Relaxed point defects in TaAgAu2Te4 (P-42m)

Each is one defect in a periodic cell, named by the atoms that it adds and removes. Nearby atoms may have rearranged, and its site needn't be the most stable one. Unless it was free, the lattice is the bulk crystal's, which may come from another functional.

One interstitial H atom (Ag6Au12HTa6Te24, charge +1), loosely relaxed in r2SCAN+rVV10:
49
Lattice="6.1853 -6.1853 6.3953 6.1853 -6.1853 -6.3953 6.1853 12.3706 0" pbc="T T T"
Te 10.743 4.559 -4.866
Te 7.479 -4.517 -4.725
Ag 6.161 -0.044 -3.238
Ag 12.314 -0.011 -3.207
Ag 12.256 6.069 -3.181
Te 10.793 -4.619 -1.637
Te 7.744 -1.568 -1.616
Te 13.886 -1.59 -1.621
Te 4.599 1.533 -1.626
Te 10.768 1.559 -1.591
Te 7.755 4.601 -1.581
Te 13.913 4.589 -1.605
Te 10.747 7.683 -1.58
Te 1.648 -1.444 -1.449
Au 12.262 -9.238 -0.128
Au 9.251 -6.168 -0.063
Au 6.183 -3.138 -0.09
Ta 12.342 -6.178 -0.037
Au 12.337 -3.103 -0.013
Ta 6.169 -0.027 -0.027
Au 9.254 -0.018 -0.001
Ta 12.335 -0.015 -0.016
Au 15.406 -0.034 -0.035
Ta 18.443 0.014 0.007
Au 6.157 3.073 -0.039
Au 12.363 3.062 -0.011
Ta 6.181 6.172 -0.009
Ta 12.357 6.156 0
Au 6.243 9.269 0
Au 9.271 6.113 0.072
Au 3.06 0.162 0.227
H 3.548 1.231 1.358
Te 10.748 -7.747 1.539
Te 7.753 -4.609 1.548
Te 13.903 -4.632 1.57
Te 4.636 -1.656 1.559
Te 10.781 -1.582 1.586
Te 7.712 1.543 1.561
Te 13.922 1.534 1.577
Te 4.596 4.603 1.559
Te 10.852 4.586 1.634
Te 7.744 7.719 1.61
Ag 6.257 -6.181 3.202
Ag 6.158 -0.035 3.165
Ag 12.368 -0.032 3.193
Te 10.747 7.699 4.744
Te 7.748 -1.554 4.782
Te 10.832 1.571 4.798
Au 9.273 0.016 6.383
